Relaxed surfaces of CaFe4P2 (P42/mnm)

Miller indices refer to the conventional cell with roughly a = 7.4 Å, c = 3.6 Å. A slab's termination, or an adsorbate's site, needn't be the most stable one. Unless it was free, the lattice is the bulk crystal's, which may come from another functional.

A (110) slab (6 Ca, 24 Fe and 12 P atoms, net moment 64.2 μB), relaxed in r2SCAN with the first 14 atoms held:
42
Lattice="3.5454 0 0 0 10.5443 0 0 0 29.4516" pbc="T T F"
Ca 1.773 0 12.782
P 1.773 2.989 12.782
Ca 0 5.272 12.782
P 1.773 7.555 12.782
Fe 0 2.24 14.167
Fe 0 8.305 14.167
Fe 1.773 3.887 15.022
Fe 1.773 6.657 15.022
P 0 0 15.065
Fe 1.773 1.385 15.815
P 0 5.272 15.771
Fe 1.773 9.159 15.815
Fe 0 3.033 16.669
Fe 0 7.512 16.669
Ca 0 0 7.475
P 1.773 2.338 7.541
Ca 1.773 5.272 7.549
P 1.773 8.206 7.541
Fe 0 3.026 8.874
Fe 0 7.518 8.874
Fe 1.773 1.38 9.765
P 0 5.272 9.752
Fe 1.773 9.164 9.765
P 0 0 10.503
Fe 1.773 3.89 10.542
Fe 1.773 6.655 10.542
Fe 0 2.232 11.417
Fe 0 8.312 11.417
Ca 1.773 5.272 18.041
Ca 0 0 18.052
P 1.773 2.276 18.055
P 1.773 8.268 18.055
Fe 0 3.044 19.395
Fe 0 7.5 19.395
Fe 1.773 1.327 20.271
Fe 1.773 9.217 20.271
P 0 5.272 20.436
Fe 1.773 3.856 20.97
Fe 1.773 6.688 20.97
P 0 0 21.165
Fe 0 2.274 21.706
Fe 0 8.27 21.706

A (211) slab (10 Ca, 40 Fe and 20 P atoms, net moment 109.4 μB), relaxed in r2SCAN:
70
Lattice="8.256 0 0 -3.045 9.8285 0 0 0 26.2825" pbc="T T F"
P 4.42 1.507 7.5
Fe 2.558 9.377 7.69
P 0.344 1.196 7.872
Fe 3.799 7.201 7.949
Ca -0.581 9.131 8.024
Fe 2.363 2.479 8.106
Ca 5.232 4.169 8.152
P 1.613 7.292 8.355
Fe 0.107 3.417 8.519
Fe 2.038 4.989 8.492
Fe -0.281 5.948 8.678
P 5.902 6.941 8.82
Fe 6.531 1.432 8.888
Fe 4.714 9.068 9.136
Fe 4.175 1.406 9.846
Fe 2.388 9.009 10.041
P 3.049 3.523 10.071
P 7.094 3.143 10.39
Fe 0.883 4.475 10.572
Ca 1.094 1.335 10.727
Fe -1.508 5.44 10.697
Fe 0.663 7.017 10.663
Ca 3.737 6.257 10.753
Fe -1.726 7.982 10.908
P 0.242 9.333 10.994
Fe 5.002 3.435 11.354
Fe 6.267 1.185 11.476
P 4.417 8.974 11.464
Fe 3.902 1.306 12.418
Fe 2.647 3.562 12.401
P 1.51 5.632 12.491
P 5.584 5.255 12.775
Fe -0.647 6.568 12.82
Ca -0.44 3.43 13.141
Ca 2.166 8.345 13.141
Fe -0.912 9.115 13.073
Fe 5.244 7.574 13.21
Fe 8.024 0.293 13.463
P 1.793 1.606 13.507
P 5.867 1.229 13.792
Fe 4.73 3.299 13.881
Fe 3.475 5.555 13.865
Fe 1.11 5.675 14.807
P -0.085 7.715 14.818
Fe 2.375 3.426 14.929
P 4.089 7.357 15.288
Fe -2.198 8.707 15.375
Ca 3.64 0.604 15.529
Fe 0.629 1.421 15.586
Ca 6.282 5.526 15.555
Fe 3.669 9.673 15.62
Fe 6.494 2.386 15.71
P 0.283 3.718 15.892
P 4.328 3.338 16.212
Fe 1.943 7.68 16.241
Fe 3.202 5.454 16.436
Fe -0.382 7.622 17.147
Fe 0.846 5.428 17.395
P -1.57 9.748 17.462
Fe 7.657 0.913 17.604
Fe 5.339 1.872 17.79
Fe -0.986 3.444 17.764
P 2.718 9.397 17.927
Ca 2.145 2.692 18.13
Fe 5.014 4.382 18.177
Ca 4.913 7.559 18.258
Fe 0.533 9.488 18.334
P -1.223 5.664 18.41
Fe 1.773 7.312 18.592
P 2.957 5.354 18.782

A (100) slab (4 Ca, 16 Fe and 8 P atoms, net moment 43.2 μB), relaxed in r2SCAN:
28
Lattice="3.5454 0 0 0 7.456 0 0 0 29.4328" pbc="T T F"
P 1.773 5.633 7.524
Fe 0 4.319 7.935
Fe 1.773 2.835 8.736
Ca 0 7.447 8.958
Fe 1.773 4.985 9.792
Fe 0 3.107 10.351
P 1.773 1.561 10.706
P 0 5.331 11.284
Fe 1.773 6.846 11.663
Fe 0 1.16 12.233
Ca 1.773 3.72 12.863
Fe 0 6.296 13.47
Fe 1.773 0.583 14.012
P 0 2.092 14.454
P 1.773 5.82 14.979
Fe 0 4.311 15.421
Fe 1.773 2.568 15.963
Ca 0 7.448 16.57
Fe 1.773 4.888 17.2
Fe 0 3.118 17.77
P 1.773 1.603 18.148
P 0 5.289 18.726
Fe 1.773 6.835 19.082
Fe 0 1.257 19.64
Ca 1.773 3.719 20.474
Fe 0 6.563 20.697
Fe 1.773 0.591 21.498
P 0 1.905 21.908

A (221) slab (12 Ca, 48 Fe and 24 P atoms, net moment 131.4 μB), relaxed in r2SCAN with the first 30 atoms held:
84
Lattice="10.5443 0 0 5.2722 8.836 0 0 0 27.4293" pbc="T T F"
P 5.272 1.483 11.458
Ca 10.544 5.69 11.741
P 10.544 1.062 12.024
Fe 9.159 2.931 12.48
Fe 11.929 2.931 12.48
Fe 2.24 0.526 12.745
Fe 8.305 0.526 12.745
Ca 5.272 7.113 12.799
P 8.261 7.113 12.799
P 12.827 7.113 12.799
Fe 3.033 4.864 12.852
Fe 7.512 4.864 12.852
Fe 3.887 2.458 13.117
Fe 6.657 2.458 13.117
P 5.272 4.328 13.573
Ca 10.544 8.535 13.856
P 10.544 3.907 14.14
Fe 9.159 5.777 14.596
Fe 11.929 5.777 14.596
P 2.989 1.122 14.914
P 7.555 1.122 14.914
Ca 10.544 1.122 14.914
Fe 2.24 3.371 14.86
Fe 8.305 3.371 14.86
Fe 7.512 7.709 14.968
Fe 13.577 7.709 14.968
Fe 3.887 5.303 15.232
Fe 6.657 5.303 15.232
P 5.272 7.173 15.688
Ca 5.272 2.545 15.972
Ca 5.272 8.725 7.51
P 5.272 4.285 7.708
P 2.282 1.445 8.419
P 8.262 1.445 8.419
Ca 5.272 1.456 8.368
Fe 3.91 5.993 8.478
Fe 6.634 5.993 8.478
Fe 3.042 3.704 8.558
Fe 7.502 3.704 8.558
Fe 8.244 8.083 8.768
Fe 12.844 8.083 8.768
Fe 9.041 5.691 9.002
Fe 12.047 5.691 9.002
P 10.544 7.471 9.065
Ca 10.544 2.862 9.541
P 5.272 7.107 9.96
Fe 1.365 0.125 10.355
Fe 9.179 0.125 10.355
Fe 3.045 1.972 10.663
Fe 7.499 1.972 10.663
Ca 5.272 4.237 10.701
P 8.266 4.242 10.712
P 12.823 4.242 10.712
Fe 7.484 6.508 10.703
Fe 13.604 6.508 10.703
Fe 9.186 8.424 10.986
Fe 11.903 8.424 10.986
P 10.544 6.758 16.279
Fe 9.172 8.642 16.74
Fe 11.917 8.642 16.74
Fe 2.212 1.731 17.02
Fe 8.332 1.731 17.02
P 3.012 4.002 17.002
P 7.533 4.002 17.002
Ca 10.544 3.987 17.005
Fe 8.33 6.243 17.008
Fe 12.759 6.243 17.008
Fe 6.643 8.115 17.394
Fe 14.446 8.115 17.394
P 10.544 1.121 17.757
Ca 5.272 5.436 18.318
P 5.272 0.79 18.662
Fe 3.76 2.549 18.714
Fe 6.784 2.549 18.714
Fe 3.008 0.144 18.951
Fe 7.536 0.144 18.951
Fe 8.35 4.51 19.113
Fe 12.738 4.51 19.113
P 7.643 6.771 19.212
P 13.446 6.771 19.212
Fe 1.377 2.19 19.269
Fe 9.167 2.19 19.269
Ca 10.544 6.772 19.389
P 10.544 3.932 19.968
